Relaxed point defects in ScGe2 (Fddd)

Each is one defect in a periodic cell, named by the atoms that it adds and removes. Nearby atoms may have rearranged, and its site needn't be the most stable one. Unless it was free, the lattice is the bulk crystal's, which may come from another functional.

One Sc vacancy (Ge32Sc15), relaxed in r2SCAN:
47
Lattice="-8.9806 5.2581 0 8.9806 5.2581 0 0 -5.2581 -9.2847" pbc="T T T"
Ge 1.479 -2.552 -9.265
Sc -4.49 2.629 -9.279
Ge -1.479 2.552 -9.265
Ge 8.301 1.245 -7.09
Ge 0.68 4.013 -7.09
Ge 0.686 -1.368 -6.965
Sc -6.688 1.323 -6.978
Ge 5.568 1.307 -6.966
Ge -0.686 1.368 -6.965
Sc -2.292 3.935 -6.978
Ge 3.413 3.951 -6.966
Sc -2.289 -1.302 -6.94
Ge 3.6 -1.297 -6.939
Ge -3.6 1.297 -6.939
Sc 2.289 1.302 -6.94
Ge -1.432 0.018 -4.643
Ge 1.432 -0.018 -4.643
Sc 4.49 0.014 -4.642
Ge -5.873 2.629 -4.642
Ge -3.108 2.629 -4.642
Sc 0.031 2.629 -4.642
Ge 3.152 2.629 -4.642
Ge 5.828 2.629 -4.642
Sc 8.949 2.629 -4.642
Ge -1.432 5.24 -4.642
Sc 4.49 5.244 -4.642
Ge 1.432 5.276 -4.642
Sc -2.292 1.323 -2.306
Ge 3.413 1.307 -2.319
Sc -6.688 3.935 -2.306
Ge -0.686 3.89 -2.32
Ge -3.6 3.961 -2.346
Sc 2.289 3.956 -2.344
Ge 5.568 3.951 -2.319
Sc -2.289 6.56 -2.344
Ge 0.686 6.626 -2.32
Ge 3.6 6.555 -2.346
Ge 0.68 1.245 -2.195
Ge 8.301 4.013 -2.195
Sc -4.49 2.629 -0.006
Ge -1.479 2.706 -0.02
Ge -5.595 5.258 0
Ge -2.993 5.258 0
Sc 0 5.258 0
Ge 2.993 5.258 0
Ge 5.595 5.258 0
Ge 1.479 7.81 -0.02

One Ge vacancy (Ge31Sc16), relaxed in r2SCAN:
47
Lattice="-8.9806 5.2581 0 8.9806 5.2581 0 0 -5.2581 -9.2847" pbc="T T T"
Ge 1.417 -2.649 -9.279
Ge -3.121 -0.013 -9.276
Ge 3.044 -0.005 -9.28
Ge -1.397 2.615 -9.278
Ge 2.231 3.93 -8.757
Sc -2.218 -1.353 -6.992
Ge 0.81 -1.335 -6.988
Ge 3.655 -1.318 -6.987
Sc -6.72 1.224 -7.03
Ge -3.711 1.334 -7.015
Ge -0.809 1.267 -7.014
Sc 2.203 1.379 -7.029
Ge 0.496 3.806 -6.995
Sc -2.298 3.954 -6.993
Ge 3.97 4.056 -6.999
Ge 5.201 1.288 -6.942
Ge 8.242 1.312 -6.942
Ge 3.05 2.724 -4.759
Ge 1.423 5.131 -4.761
Sc -0.009 -2.611 -4.658
Ge -1.394 0.014 -4.681
Ge 1.418 -0.006 -4.699
Ge -5.94 2.61 -4.699
Ge -3.12 2.586 -4.682
Ge 5.938 2.569 -4.681
Sc -4.509 5.213 -4.655
Ge -1.476 5.29 -4.68
Sc -4.486 0.018 -4.627
Sc -0.029 2.582 -4.626
Ge 3.733 1.52 -2.519
Ge 0.723 6.335 -2.525
Sc -2.258 1.3 -2.352
Ge -1.063 3.916 -2.355
Ge 5.53 3.941 -2.355
Ge 1.006 1.301 -2.33
Sc -6.748 3.931 -2.32
Ge -3.766 3.908 -2.315
Sc 2.233 3.93 -2.328
Ge 8.234 3.946 -2.314
Sc -2.261 6.558 -2.31
Ge 3.465 6.56 -2.333
Sc 4.502 2.669 -0.054
Sc -0.04 5.193 -0.055
Sc -0.078 0.049 -0.032
Ge -1.361 2.601 -0.007
Ge 5.822 5.26 -0.007
Sc 4.54 7.81 -0.032
